Relaxed surfaces of BiSr3As3 (P213)

Miller indices refer to the conventional cell with roughly a = 9.4 Å. A slab's termination, or an adsorbate's site, needn't be the most stable one. Unless it was free, the lattice is the bulk crystal's, which may come from another functional.

A (110) slab (24 As, 8 Bi and 24 Sr atoms), relaxed in r2SCAN+rVV10:
56
Lattice="9.4152 0 0 0 13.3152 0 0 0 28.6937" pbc="T T F"
As 5.858 1.992 7.814
Sr 3.042 3.119 8.629
As 0.126 3.966 8.726
As 4.557 10.563 8.716
Bi 7.201 10.001 8.791
Sr 8.65 1.087 9.022
Bi 6.837 3.978 9.329
Sr 4.367 7.528 9.376
Sr 1.747 11.13 9.706
Sr 5.29 0.004 10.081
Sr 0.549 6.516 10.241
As 2.213 0.796 10.383
As 7.16 7.748 10.358
As 8.142 11.733 10.749
As 3.46 5.027 11.013
As 2.422 8.86 11.607
As 7.01 2.459 11.731
Sr 5.337 10.032 11.816
Sr 0.553 3.226 11.863
Sr 6.369 5.619 12.627
Sr 8.861 9.202 12.595
Sr 4.098 2.428 12.701
Bi 2.029 12.793 12.816
Bi 2.675 6.604 13.162
As 0.031 5.9 13.429
Sr 7.789 0.053 13.544
As 4.698 12.556 13.465
As 6.049 8.39 14.323
As 1.342 1.596 14.371
Sr 3.081 9.933 15.149
As 9.405 10.745 15.229
As 4.739 4.087 15.264
Bi 7.382 3.382 15.531
Bi 6.737 10.509 15.877
Sr 8.806 7.559 15.992
Sr 4.154 0.784 16.099
Sr 1.662 4.367 16.067
Sr 5.261 6.76 16.831
Sr 0.629 13.269 16.878
As 2.303 7.528 16.963
As 7.129 1.127 17.087
As 8.168 4.959 17.681
As 3.434 11.568 17.944
As 2.452 2.238 18.335
As 6.92 9.191 18.311
Sr 5.256 3.471 18.453
Sr 0.582 9.983 18.613
Sr 6.455 12.171 18.987
Sr 9.075 2.459 19.318
Bi 2.13 6.009 19.365
Sr 3.942 8.9 19.672
Bi 2.494 13.3 19.902
As 4.834 6.021 19.967
As 9.265 12.739 19.978
Sr 7.749 6.867 20.065
As 1.151 7.994 20.88

A (100) slab (24 As, 8 Bi and 24 Sr atoms), relaxed in r2SCAN+rVV10:
56
Lattice="9.4152 0 0 0 9.4152 0 0 0 34.1378" pbc="T T F"
As 2.515 5.946 7.723
Sr 3.507 8.867 8.077
Sr 5.413 5.08 8.278
As 4.687 2.22 8.999
Sr 1.67 3.235 9.399
Bi 7.357 1.993 9.671
As 8.131 4.632 9.894
As 1.232 9.375 10.016
Bi 2.149 6.72 10.286
As 4.867 7.073 10.768
Sr 7.951 7.746 10.863
Sr 4.165 0.538 11.694
Sr 5.343 4.091 11.744
As 7.107 1.328 12.333
As 2.398 3.446 12.457
Sr 8.811 4.12 12.943
Sr 0.664 0.658 12.994
As 9.326 7.11 13.701
Sr 3.016 6.352 13.988
Bi 6.672 7.421 14.403
As 3.403 0.026 14.715
As 5.986 4.762 14.688
Bi 2.713 2.689 15.085
Sr 6.341 1.641 15.423
As 0.05 2.392 15.771
Sr 8.763 5.341 16.451
Sr 0.566 8.824 16.475
As 2.309 6 17.083
As 7.016 8.123 17.055
Sr 5.274 5.298 17.663
Sr 4.056 8.782 17.687
As 4.758 2.315 18.366
Sr 1.634 3.067 18.715
Bi 7.421 2.018 19.053
As 8.11 4.682 19.423
As 1.278 9.361 19.45
Bi 1.964 6.702 19.735
Sr 7.723 7.77 20.15
As 4.619 7.013 20.437
Sr 5.372 4.05 21.144
Sr 4.103 0.588 21.194
As 7.106 1.262 21.681
As 2.4 3.379 21.805
Sr 0.635 0.616 22.393
Sr 8.872 4.17 22.444
Sr 3.243 6.377 23.274
As 0.159 7.049 23.37
Bi 6.856 7.403 23.852
As 5.939 4.748 24.122
As 3.424 0.075 24.244
Bi 2.65 2.715 24.466
Sr 6.377 1.473 24.738
As 9.394 2.488 25.139
Sr 0.706 9.043 25.86
Sr 8.214 5.255 26.061
As 7.222 8.177 26.414

A (211) slab (36 As, 12 Bi and 36 Sr atoms), relaxed in r2SCAN+rVV10 with the first 33 atoms held:
84
Lattice="13.3152 0 0 0 16.3077 0 0 0 26.7629" pbc="T T F"
Sr 0 5.072 11.237
Sr 6.658 0.946 11.375
Sr 8.974 6.382 11.544
Sr 10.822 2.377 11.646
Sr 10.879 10.508 11.613
Bi 9.498 14.749 11.846
Sr 3.329 3.741 12.128
Sr 3.329 8.035 12.128
Sr 3.329 11.965 12.128
Bi 3.329 15.547 12.128
As 0.764 10.257 12.506
As 0.72 2.121 12.607
As 5.768 5.997 12.654
As 5.702 14.24 12.667
Sr 7.67 11.817 13.466
As 10.876 12.993 13.473
Sr 12.423 15.943 13.535
As 9.222 0.561 13.597
As 10.941 4.821 13.562
Sr 12.48 7.813 13.568
As 9.266 8.804 13.647
Bi 7.146 3.877 13.768
As 1.675 14.24 13.914
As 1.654 5.997 13.978
As 5.048 2.121 14.148
As 4.938 10.257 14.16
Bi 0 3.877 14.615
Sr 6.658 7.813 15.015
Sr 6.658 15.943 15.08
Sr 0 11.817 15.219
Sr 2.316 0.946 15.388
Sr 4.221 5.072 15.457
Sr 4.164 13.249 15.49
Sr 4.393 7.995 7.921
Sr 4.617 16.218 7.852
Bi 2.084 4.051 8.22
Sr 1.933 11.829 8.221
Sr 9.715 1.197 8.29
Sr 9.826 9.199 8.363
As 7.434 15.512 8.473
Bi 10.364 4.812 8.622
As 7.295 7.44 8.633
As 12.516 3.118 8.737
As 12.241 11.427 8.707
Sr 9.856 13.51 8.684
As 3.898 2.319 9.404
As 4.202 10.362 9.601
As 2.694 14.361 9.554
Sr 5.812 4.909 9.691
As 2.701 6.179 9.717
Sr 5.921 13.151 9.754
Sr 0.981 0.87 9.868
Bi 0.341 9.248 9.909
As 8.451 3.382 9.995
As 8.334 11.297 10.104
As 11.591 7.528 10.242
As 11.528 15.732 10.188
Bi 6.596 9.268 10.611
Sr 13.249 13.277 11.212
Bi 2.769 9.378 15.667
Sr 9.931 2.49 16.134
Bi 9.904 10.064 16.114
Sr 10.11 6.483 16.256
As 7.243 12.998 16.34
As 7.389 4.702 16.381
Sr 9.985 14.6 16.36
As 12.591 0.286 16.523
As 12.433 8.803 16.468
Sr 1.108 6.215 17.182
As 4.218 15.736 17.277
As 4.042 7.657 17.363
As 2.555 11.52 17.386
Sr 5.559 2.183 17.511
As 2.737 3.457 17.489
As 11.933 4.415 17.526
Sr 5.69 10.52 17.486
As 8.215 8.682 17.725
As 8.185 0.535 17.758
Bi 0.377 14.479 17.808
As 11.75 12.738 17.998
Bi 6.535 14.771 18.357
Sr 6.48 6.51 18.549
Sr 0.298 2.269 18.606
Sr 0.143 10.411 18.769

A (210) slab (36 As, 12 Bi and 36 Sr atoms), relaxed in r2SCAN+rVV10 with the first 28 atoms held:
84
Lattice="9.4152 0 0 0 21.0531 0 0 0 27.5035" pbc="T T F"
Sr 4.117 5.003 11.911
Bi 7.407 7.523 12.235
As 4.754 8.293 12.202
Sr 0.631 3.928 12.493
Bi 2.008 17.431 12.545
As 7.03 20.511 12.564
As 6.012 12.68 12.727
As 3.403 2.098 12.754
As 7.093 4.835 12.792
Sr 0.591 0.264 12.959
Sr 1.638 8.329 13.019
As 4.661 16.943 13.141
Sr 4.077 20.207 13.47
Sr 7.777 17.575 13.66
Sr 3.07 14.005 13.844
Sr 8.784 11.373 14.034
As 9.369 14.637 14.363
Sr 6.346 2.198 14.484
Sr 5.298 10.262 14.544
As 2.385 5.691 14.711
As 8.111 8.428 14.749
As 1.304 18.899 14.777
As 2.323 11.068 14.939
Sr 5.339 6.598 15.011
Bi 6.716 14.148 14.959
As 0.046 2.233 15.302
Bi 2.699 3.003 15.268
Sr 8.825 5.523 15.593
Sr 4.242 13.285 7.736
Bi 7.162 15.837 7.932
As 4.53 16.412 8.025
As 3.042 10.389 8.265
Sr 0.464 12.162 8.388
As 5.919 0.127 8.655
As 7.057 13.177 8.732
Bi 1.676 4.462 8.756
As 7.025 7.748 8.795
As 4.313 4.181 8.853
Sr 0.408 8.449 8.946
Sr 4.131 7.444 9.129
Sr 1.733 16.731 9.169
Sr 7.46 4.819 9.553
Sr 8.688 20.117 9.622
Sr 3.153 1.314 9.731
As 0.056 2.131 10.018
Sr 6.331 10.422 10.219
Sr 5.287 18.651 10.205
As 2.343 13.925 10.263
As 8.116 16.94 10.311
As 1.379 6.292 10.713
As 2.234 19.453 10.679
Bi 6.577 1.541 10.792
Sr 5.287 14.988 10.804
Bi 2.697 11.237 10.895
As 0.033 10.632 11.101
Sr 8.786 13.99 11.369
Sr 4.078 17.59 16.134
As 4.741 20.947 16.402
Bi 7.404 20.343 16.608
Bi 1.87 8.985 16.712
Sr 0.579 16.592 16.7
As 6.086 4.235 16.79
As 6.941 12.126 16.824
As 3.409 14.639 17.192
As 7.051 17.655 17.241
Sr 1.623 0.105 17.284
Sr 0.579 12.928 17.299
As 4.764 8.396 17.485
Sr 7.861 9.212 17.772
Sr 3.98 11.463 17.882
Sr 2.752 5.708 17.95
Sr 6.441 14.849 18.335
Sr 8.839 3.082 18.375
Sr 5.116 2.078 18.557
As 2.318 2.779 18.709
Bi 6.383 6.065 18.748
As 9.021 6.345 18.65
As 1.212 10.399 18.849
As 2.349 18.402 18.771
Sr 5.172 19.418 19.115
As 7.749 0.138 19.238
As 9.238 15.168 19.479
Bi 2.454 15.742 19.571
Sr 8.95 18.294 19.767

A (320) slab (48 As, 16 Bi and 48 Sr atoms), relaxed in r2SCAN+rVV10 with the first 50 atoms held:
112
Lattice="9.4152 0 0 0 33.9471 0 0 0 27.1084" pbc="T T F"
As 7.093 5.985 11.35
Bi 2.699 25.364 11.422
Sr 8.825 27.905 11.432
As 1.304 20.186 11.574
As 0.046 24.604 11.551
As 3.403 3.264 11.652
As 9.369 15.906 11.692
As 7.03 0.621 11.79
Sr 8.784 12.626 11.771
Sr 0.591 1.469 12.082
Bi 2.008 31.509 12.153
Bi 6.716 15.494 12.344
Sr 5.298 11.587 12.415
Sr 4.077 0.431 12.726
As 2.323 12.436 12.707
As 8.111 9.793 12.846
As 4.661 31.098 12.805
As 4.754 22.399 12.946
As 6.012 26.818 12.923
As 2.385 7.072 13.147
Sr 4.117 19.098 13.065
Bi 7.407 21.639 13.075
Sr 7.777 31.79 13.241
Sr 5.339 8.009 13.332
Sr 6.346 3.577 13.356
Sr 0.631 18.104 13.776
Sr 1.638 22.536 13.753
Sr 3.07 28.27 13.867
Bi 2.699 4.474 14.034
Sr 8.825 7.015 14.043
As 7.093 19.041 13.961
As 0.046 3.714 14.162
As 1.304 33.243 14.186
As 3.403 16.321 14.263
As 9.369 28.962 14.304
As 7.03 13.677 14.402
Sr 8.784 25.682 14.382
Sr 0.591 14.526 14.693
Bi 2.008 10.619 14.764
Sr 5.298 24.644 15.026
Bi 6.716 28.551 14.956
Sr 4.077 13.487 15.338
As 2.323 25.493 15.318
As 4.661 10.208 15.416
As 6.012 5.927 15.534
As 8.111 22.849 15.457
As 4.754 1.509 15.557
Bi 7.407 0.749 15.686
Sr 4.117 32.155 15.677
As 2.385 20.128 15.759
Bi 7.192 29.384 7.765
As 4.556 29.967 7.793
As 5.867 0.95 7.865
Sr 4.298 26.845 7.898
Sr 0.544 25.825 8.692
Sr 1.729 30.428 8.85
Sr 3.062 1.952 8.87
As 3.13 24.084 8.924
As 7.115 26.833 8.87
Sr 8.646 33.79 8.93
As 0.123 2.744 9.156
Sr 0.417 22.223 9.644
As 7.036 21.466 9.668
Sr 5.299 32.486 9.669
Bi 6.828 2.602 9.762
Bi 1.813 18.103 9.973
Sr 4.137 21.205 10.016
As 8.119 30.731 10.013
As 2.226 33.239 10.057
As 4.431 17.913 10.164
As 2.372 27.849 10.316
As 4.586 9.169 10.436
Sr 4.265 6.062 10.534
Bi 7.225 8.589 10.458
As 6.039 13.785 10.455
Sr 7.567 18.659 10.736
Sr 6.294 24.328 10.691
Sr 5.341 28.909 10.733
Sr 0.536 4.939 11.171
Sr 3.217 15.087 11.341
Sr 1.806 9.547 11.567
Sr 6.514 16.567 15.541
Sr 7.925 11.026 15.768
Sr 5.244 21.174 15.937
Sr 1.587 1.785 16.417
Sr 2.859 7.455 16.372
Sr 0.633 31.152 16.375
Sr 8.972 20.051 16.574
As 1.331 12.328 16.654
As 9.294 16.944 16.673
Bi 2.517 17.524 16.651
As 7.08 32.212 16.793
As 9.139 8.2 16.945
Sr 8.845 4.908 17.092
Bi 6.521 8.011 17.135
As 6.934 26.821 17.051
As 3.411 29.33 17.095
Bi 2.121 23.511 17.346
As 2.329 4.647 17.44
Sr 0.591 27.575 17.44
Sr 5.124 3.89 17.465
As 4.83 23.369 17.952
As 7.838 2.029 18.184
Sr 7.769 24.161 18.238
Sr 3.938 26.27 18.178
As 2.407 33.228 18.239
Sr 6.437 29.633 18.259
Sr 5.251 0.288 18.416
As 1.159 25.163 19.244
Sr 9.005 33.215 19.21
As 9.264 30.094 19.315
Bi 2.484 30.676 19.343

A (201) slab (36 As, 12 Bi and 36 Sr atoms), relaxed in r2SCAN+rVV10 with the first 42 atoms held:
84
Lattice="9.4152 0 0 0 21.0531 0 0 0 30.1515" pbc="T T F"
As 6.012 11.635 11.911
Sr 3.07 13.364 12.01
As 9.369 14.182 12.046
Sr 4.077 5.469 12.2
As 7.093 18.03 12.46
Bi 6.716 14.148 12.816
Sr 0.631 17.125 12.764
Bi 2.008 2.694 13.125
Sr 5.339 20.771 13.177
As 2.385 19.866 13.481
Sr 8.784 11.373 13.741
As 4.661 2.661 13.895
Sr 7.777 3.478 13.931
As 1.304 5.208 14.03
As 4.754 7.81 14.123
As 3.403 15.817 14.072
Sr 8.825 20.261 14.287
Bi 7.407 7.214 14.612
As 2.323 11.673 14.648
Sr 1.638 8.329 14.756
Sr 5.298 10.791 14.816
Sr 0.591 14.473 15.336
Sr 6.346 16.935 15.396
As 7.03 13.591 15.504
Bi 2.699 18.05 15.54
Sr 4.117 5.003 15.864
As 0.046 17.454 16.028
As 8.111 9.446 16.08
As 6.012 20.056 16.121
Sr 3.07 0.733 16.221
As 9.369 1.55 16.256
Sr 4.077 13.891 16.411
As 7.093 5.398 16.67
Bi 6.716 1.516 17.026
Sr 0.631 4.493 16.975
Bi 2.008 11.115 17.336
Sr 5.339 8.139 17.387
As 2.385 7.234 17.692
Sr 8.784 19.794 17.952
As 4.661 11.082 18.106
Sr 7.777 11.899 18.141
As 1.304 13.629 18.241
As 5.913 3.78 7.783
As 0.155 5.969 8.009
Sr 3.103 5.11 8.172
Sr 1.257 8.819 8.41
Bi 6.892 6.111 8.681
Sr 8.682 3.246 9.188
As 2.206 11.606 9.411
As 3.53 7.554 9.97
As 4.541 20.339 10.074
Sr 8.667 11.979 10.177
Bi 7.184 19.786 10.321
As 2.237 3.237 10.443
Sr 5.312 2.363 10.478
Sr 1.726 0.181 10.787
Sr 0.54 6.18 11.146
Sr 6.238 8.494 11.319
As 7.044 5.203 11.377
Bi 2.602 9.794 11.381
As 8.119 1.001 11.623
As 9.312 9.157 11.634
Sr 4.287 17.727 11.703
Sr 8.995 7.537 18.449
As 3.411 3.21 18.528
As 4.604 16.107 18.517
Bi 7.309 15.47 18.771
Sr 1.53 16.77 18.833
As 2.336 20.06 18.774
Sr 5.248 19.084 19.005
Sr 6.433 4.03 19.364
As 6.945 0.973 19.709
Sr 0.605 1.847 19.673
Bi 2.477 5.478 19.83
Sr 3.96 13.284 19.974
As 9.248 4.925 20.078
As 8.237 17.71 20.181
As 6.914 13.658 20.74
Sr 3.974 0.965 20.963
Bi 2.184 19.153 21.47
Sr 5.965 16.445 21.741
Sr 7.811 20.154 21.979
As 4.862 19.295 22.143
As 1.206 0.431 22.368

A (310) slab (48 As, 16 Bi and 48 Sr atoms), relaxed in r2SCAN+rVV10 with the first 49 atoms held:
112
Lattice="9.4152 0 0 0 29.7736 0 0 0 29.1348" pbc="T T F"
Bi 6.716 0.437 12.011
Sr 1.638 15.792 12.245
As 1.304 5.166 12.503
As 6.012 20.141 12.571
Sr 6.346 9.515 12.828
Bi 2.008 24.87 13.062
As 2.385 12.942 13.547
As 7.03 27.916 13.518
As 0.046 9.435 13.643
As 4.661 24.302 13.583
Sr 4.117 3.725 13.655
Bi 2.699 10.202 13.718
Sr 8.784 18.662 13.68
Sr 3.07 21.294 13.864
Sr 5.339 13.797 13.972
As 8.111 15.646 13.972
Sr 5.298 17.491 14.028
Sr 0.591 28.659 14.023
As 3.403 0.729 14.079
Sr 0.631 2.578 14.079
Sr 7.777 24.855 14.187
Bi 7.407 6.173 14.333
As 4.754 6.94 14.408
Sr 8.825 12.651 14.396
Sr 4.077 27.487 14.371
As 7.093 3.434 14.504
As 2.323 18.233 14.533
As 9.369 21.847 14.467
Bi 6.716 21.279 14.988
Sr 1.638 6.86 15.223
As 6.012 11.209 15.548
As 1.304 26.008 15.48
Sr 6.346 0.583 15.806
Bi 2.008 15.938 16.04
As 2.385 4.01 16.524
As 7.03 18.984 16.495
As 0.046 0.503 16.62
As 4.661 15.37 16.561
Sr 4.117 24.566 16.632
Bi 2.699 1.27 16.696
Sr 8.784 9.73 16.658
Sr 3.07 12.362 16.842
Sr 5.339 4.865 16.949
As 8.111 6.714 16.949
Sr 5.298 8.558 17.006
Sr 0.591 19.726 17
As 3.403 21.571 17.057
Sr 0.631 23.42 17.057
Sr 7.777 15.923 17.164
Sr 4.318 21.487 7.79
As 3.438 18.588 8.104
Sr 0.542 19.654 8.136
Bi 7.243 23.926 8.288
As 4.607 24.507 8.5
As 7.238 21.166 8.609
Sr 1.784 24.581 9.626
As 6.004 29.106 9.713
Sr 6.174 18.431 9.923
Bi 1.775 3.593 10.375
As 2.402 21.705 10.423
As 4.402 3.378 10.532
Sr 8.759 27.889 10.511
Sr 4.322 12.646 10.727
As 9.404 18.12 10.672
Bi 2.679 18.972 10.679
As 8.169 24.668 10.815
Sr 5.333 26.407 10.94
Sr 3.248 0.354 10.99
As 3.156 9.705 10.98
Sr 5.36 22.71 11.027
As 7.046 6.962 11.056
Sr 0.432 7.651 11.178
Sr 7.547 3.939 11.319
Sr 4.155 6.6 11.298
Sr 0.58 11.406 11.258
As 4.728 15.769 11.332
Sr 8.86 21.578 11.327
As 0.129 1.11 11.379
Bi 7.387 15.058 11.386
As 2.274 27.128 11.503
As 7.134 12.306 11.615
Sr 8.812 3.721 17.348
As 4.772 27.816 17.387
As 9.337 12.913 17.518
Sr 3.963 18.295 17.466
Bi 7.435 27.165 17.486
As 2.386 9.495 17.742
As 7.088 24.415 17.758
Bi 6.7 12.293 17.987
As 1.181 17.06 18.327
Sr 1.65 27.85 18.28
As 6.104 2.283 18.408
Sr 6.483 21.488 18.384
Bi 1.901 7.118 19.062
As 2.41 24.912 19.393
As 6.889 9.992 19.481
As 9.298 21.604 19.565
Sr 2.808 3.523 19.711
As 4.742 6.241 19.689
Bi 2.526 22.147 19.663
Sr 8.884 0.892 19.767
Sr 5.159 29.643 19.838
Sr 0.351 10.88 19.929
Sr 5.223 25.896 19.857
Sr 7.89 7.073 20.042
As 2.355 0.522 20.09
As 7.809 27.627 20.209
Sr 9.002 24.658 20.33
As 9.114 4.11 20.484
Bi 6.488 3.781 20.611
Sr 4.159 9.063 20.703
As 1.223 8.313 21.361

A (302) slab (48 As, 16 Bi and 48 Sr atoms), relaxed in r2SCAN+rVV10 with the first 47 atoms held:
112
Lattice="9.4152 0 0 0 33.9471 0 0 0 28.0416" pbc="T T F"
Sr 8.825 31.822 12.018
As 4.661 1.35 12.058
Sr 7.777 2.157 12.194
Sr 0.591 25.949 12.341
Bi 6.716 12.883 12.412
As 7.03 25.054 12.398
As 1.304 3.861 12.508
As 7.093 16.779 12.54
As 8.111 20.869 12.456
Sr 0.631 15.843 12.73
Sr 6.346 28.385 12.706
As 4.754 6.432 12.923
Sr 8.784 10.015 12.985
Bi 2.699 29.473 12.987
Bi 7.407 5.78 13.334
Sr 4.077 25.238 13.335
As 0.046 28.821 13.398
Sr 1.638 6.868 13.615
Sr 5.339 19.41 13.591
As 2.385 18.474 13.781
As 6.012 31.392 13.813
As 2.323 10.199 13.922
As 3.403 14.384 13.865
Bi 2.008 22.37 13.909
Sr 5.298 9.303 13.979
Sr 3.07 33.096 14.126
Sr 4.117 3.431 14.302
As 9.369 33.902 14.263
Sr 8.825 18.766 14.63
As 4.661 22.241 14.669
Sr 7.777 23.048 14.806
As 7.03 11.997 15.009
Sr 0.591 12.893 14.952
Bi 6.716 33.774 15.023
As 8.111 7.813 15.067
As 1.304 24.752 15.119
As 7.093 3.722 15.151
Sr 0.631 2.786 15.341
Sr 6.346 15.328 15.317
As 4.754 27.322 15.534
Bi 2.699 16.417 15.598
Sr 8.784 30.905 15.597
Sr 4.077 12.182 15.947
Bi 7.407 26.67 15.945
As 0.046 15.765 16.009
Sr 5.339 6.353 16.202
Sr 1.638 27.759 16.226
As 4.625 32.505 7.831
Sr 8.813 2.333 7.868
Bi 7.246 31.856 8.056
As 2.317 2.464 8.681
As 5.864 23.846 8.666
Sr 1.822 33.249 8.754
Sr 5.292 1.476 8.877
As 0.115 25.975 9.15
Sr 4.344 29.615 9.086
As 3.223 6.953 9.162
Sr 3.045 25.137 9.178
As 7.076 4.046 9.517
As 8.161 33.924 9.66
Sr 0.576 5.252 9.811
Bi 6.827 26.097 9.764
As 7.135 29.976 10.033
Sr 8.631 23.215 10.134
Sr 0.541 28.789 10.13
Sr 6.097 7.773 10.231
Bi 1.946 8.87 10.319
As 4.566 19.359 10.468
Sr 4.193 4.416 10.629
Bi 7.221 18.834 10.724
As 2.403 31.361 11.021
Sr 5.357 32.477 11.018
As 9.09 7.711 11.136
As 5.743 10.657 11.222
As 3.461 27.48 11.182
Bi 1.996 1.573 11.31
Sr 1.728 20.111 11.308
Sr 5.288 22.331 11.276
As 2.222 23.171 11.298
Sr 2.934 12.048 11.719
Sr 4.313 16.52 11.706
As 0.019 12.963 11.818
As 2.47 5.269 16.3
As 5.869 18.307 16.446
Sr 3.093 19.951 16.416
As 2.303 31.064 16.497
Bi 2.237 9.149 16.57
Sr 5.249 30.23 16.584
As 3.419 1.269 16.671
As 0.112 20.857 16.75
Sr 4.181 24.436 16.87
As 4.894 9.256 17.148
Sr 7.816 10.115 17.135
Sr 9.086 5.687 17.168
Bi 6.925 20.531 17.379
Sr 6.43 2.109 17.647
As 1.303 11.436 17.582
As 6.907 32.973 17.617
As 8.114 28.747 17.666
Sr 0.564 33.819 17.654
Sr 0.497 23.642 17.917
As 7.096 24.83 18.008
Bi 2.506 3.356 18.267
As 9.261 2.859 18.465
As 2.359 25.814 18.868
Sr 5.065 27.256 18.884
Sr 3.9 32.905 18.874
Bi 2.091 30.012 19.141
Sr 9.167 26.819 19.671
Sr 7.696 31.003 19.726
As 4.781 30.126 19.779
As 1.11 32.243 20.253
